Relaxed surfaces of Y4GaN3 (P63/mmc)

Miller indices refer to the conventional cell with roughly a = 3.5 Å, c = 26.3 Å. A slab's termination, or an adsorbate's site, needn't be the most stable one. Unless it was free, the lattice is the bulk crystal's, which may come from another functional.

A (0001) slab with O added as an adsorbate (6 Ga, 18 N, 1 O and 24 Y atoms), relaxed in r2SCAN with the first 39 atoms held:
49
Lattice="0 6.0337 0 -5.2254 3.0169 0 0 0 39.0811" pbc="T T F"
Ga -3.484 2.011 6.478
Ga 0 2.011 6.478
Ga -1.742 5.028 6.478
Y 0 0 8.794
Y -1.742 3.017 8.794
Y -3.484 6.034 8.794
N -1.742 1.006 10.07
N -3.484 4.022 10.07
N 0 4.022 10.07
Y -3.484 2.011 11.564
Y 0 2.011 11.564
Y -1.742 5.028 11.564
N 0 0 12.944
N -1.742 3.017 12.944
N -3.484 6.034 12.944
Y -1.742 1.006 14.323
Y -3.484 4.022 14.323
Y 0 4.022 14.323
N -3.484 2.011 15.817
N 0 2.011 15.817
N -1.742 5.028 15.817
Y 0 0 17.094
Y -1.742 3.017 17.094
Y -3.484 6.034 17.094
Ga -1.742 1.006 19.487
Ga -3.484 4.022 19.487
Ga 0 4.022 19.487
Y 0 0 21.881
Y -1.742 3.017 21.881
Y -3.484 6.034 21.881
N -3.484 2.011 23.157
N 0 2.011 23.157
N -1.742 5.028 23.157
Y -1.742 1.006 24.651
Y -3.484 4.022 24.651
Y 0 4.022 24.651
N 0 0 26.031
N -1.742 3.017 26.031
N -3.484 6.034 26.031
Y -3.484 2.012 27.44
Y -0.001 2.011 27.44
Y -1.742 5.028 27.39
N -3.457 4.04 28.883
N -0.029 4.039 28.882
N -1.744 7.007 28.883
Y -1.743 3.127 30.227
Y -3.39 5.98 30.225
Y -0.096 5.98 30.227
O -1.744 5.029 31.213

A (0001) slab with O added as an adsorbate (6 Ga, 18 N, 1 O and 24 Y atoms), relaxed in RPBE with the first 24 atoms held:
49
Lattice="0 6.0877 0 -5.2721 3.0438 0 0 0 39.3846" pbc="T T F"
Ga -1.757 1.015 6.447
Ga -3.515 4.058 6.447
Ga 0 4.058 6.447
Y 0 0 8.853
Y -1.757 3.044 8.853
Y -3.515 6.088 8.853
N -3.515 2.029 10.128
N 0 2.029 10.128
N -1.757 5.073 10.128
Y -1.757 1.015 11.645
Y -3.515 4.058 11.645
Y 0 4.058 11.645
N 0 0 13.034
N -1.757 3.044 13.034
N -3.515 6.088 13.034
Y -3.515 2.029 14.424
Y 0 2.029 14.424
Y -1.757 5.073 14.424
N -1.757 1.015 15.941
N -3.515 4.058 15.941
N 0 4.058 15.941
Y 0 0 17.216
Y -1.757 3.044 17.216
Y -3.515 6.088 17.216
Ga -3.283 1.896 19.683
Ga 0 2.293 19.682
Ga -1.989 4.94 19.683
Y 0 6.087 22.065
Y -1.757 3.044 22.166
Y -3.515 6.088 22.166
N -1.738 1.003 23.408
N -3.534 4.047 23.408
N 0 4.082 23.406
Y -3.518 2.036 24.93
Y 0 2.015 24.93
Y -1.754 5.08 24.93
N 0 0.003 26.306
N -1.76 3.042 26.308
N -3.512 6.086 26.308
Y -1.759 1.015 27.732
Y -3.513 4.059 27.732
Y 0 4.056 27.678
N 0 2.068 29.201
N -1.723 5.053 29.201
N -3.549 8.097 29.201
Y -1.654 3.103 30.536
Y 0 5.968 30.535
Y -3.618 6.147 30.536
O 0 4.058 31.563

A (0001) slab (6 Ga, 18 N and 24 Y atoms), relaxed in RPBE with the first 24 atoms held:
48
Lattice="0 6.0877 0 -5.2721 3.0438 0 0 0 39.3846" pbc="T T F"
Ga -1.757 1.015 6.447
Ga -3.515 4.058 6.447
Ga 0 4.058 6.447
Y 0 0 8.853
Y -1.757 3.044 8.853
Y -3.515 6.088 8.853
N -3.515 2.029 10.128
N 0 2.029 10.128
N -1.757 5.073 10.128
Y -1.757 1.015 11.645
Y -3.515 4.058 11.645
Y 0 4.058 11.645
N 0 0 13.034
N -1.757 3.044 13.034
N -3.515 6.088 13.034
Y -3.515 2.029 14.424
Y 0 2.029 14.424
Y -1.757 5.073 14.424
N -1.757 1.015 15.941
N -3.515 4.058 15.941
N 0 4.058 15.941
Y 0 0 17.216
Y -1.757 3.044 17.216
Y -3.515 6.088 17.216
Ga 0 2.284 19.684
Ga -1.977 4.945 19.685
Ga -3.295 7.989 19.685
Y 0 6.086 22.092
Y -1.758 3.041 22.181
Y -3.514 6.085 22.181
N -3.534 4.044 23.405
N 0 4.078 23.405
N -1.738 7.087 23.405
Y 0 2.018 24.947
Y -1.75 5.075 24.946
Y -3.522 8.118 24.946
N -1.757 3.041 26.308
N -3.515 6.085 26.308
N 0 6.085 26.307
Y -3.514 4.056 27.709
Y 0 4.054 27.708
Y -1.758 7.1 27.709
N 0 2.026 29.239
N -1.758 5.071 29.239
N -3.514 8.115 29.239
Y -1.757 3.042 30.485
Y -3.516 6.085 30.485
Y 0 6.084 30.484

A (0001) slab with N3Y4 beyond the crystal's formula (2 Ga, 9 N and 12 Y atoms), relaxed in r2SCAN:
23
Lattice="3.4836 0 0 -1.7418 3.0169 0 0 0 49.7749" pbc="T T F"
Y 0 0 7.652
N 0 2.011 8.926
Y 1.742 1.006 10.413
N 0 0 11.815
Y 0 2.011 13.163
N 1.742 1.006 14.681
Y 0 0 15.942
Ga 0 2.011 18.342
Y 0 0 20.736
N 1.742 1.006 22.014
Y 0 2.011 23.508
N 0 0 24.887
Y 1.742 1.006 26.267
N 0 2.011 27.761
Y 0 0 29.038
Ga 1.742 1.006 31.433
Y 0 0 33.833
N 0 2.011 35.094
Y 1.742 1.006 36.612
N 0 0 37.96
Y 0 2.011 39.361
N 1.742 1.006 40.848
Y 0 0 42.123

A (0001) slab with NY2 beyond the crystal's formula (2 Ga, 7 N and 10 Y atoms), relaxed in r2SCAN:
19
Lattice="3.4836 0 0 -1.7418 3.0169 0 0 0 44.2333" pbc="T T F"
Y 1.742 1.006 7.684
N 0 0 8.998
Y 0 2.011 10.427
N 1.742 1.006 11.898
Y 0 0 13.171
Ga 0 2.011 15.571
Y 0 0 17.966
N 1.742 1.006 19.244
Y 0 2.011 20.737
N 0 0 22.117
Y 1.742 1.006 23.496
N 0 2.011 24.99
Y 0 0 26.267
Ga 1.742 1.006 28.662
Y 0 0 31.063
N 0 2.011 32.335
Y 1.742 1.006 33.806
N 0 0 35.235
Y 0 2.011 36.55

A (0001) slab with GaN2Y4 beyond the crystal's formula (3 Ga, 8 N and 12 Y atoms), relaxed in r2SCAN:
23
Lattice="3.4836 0 0 -1.7418 3.0169 0 0 0 51.803" pbc="T T F"
Y 1.742 1.006 7.72
N 0 2.011 9.111
Y 0 0 10.435
Ga 1.742 1.006 12.819
Y 0 0 15.21
N 0 2.011 16.489
Y 1.742 1.006 17.979
N 0 0 19.36
Y 0 2.011 20.739
N 1.742 1.006 22.232
Y 0 0 23.51
Ga 0 2.011 25.901
Y 0 0 28.293
N 1.742 1.006 29.571
Y 0 2.011 31.064
N 0 0 32.443
Y 1.742 1.006 33.824
N 0 2.011 35.314
Y 0 0 36.593
Ga 1.742 1.006 38.984
Y 0 0 41.368
N 0 2.011 42.692
Y 1.742 1.006 44.083
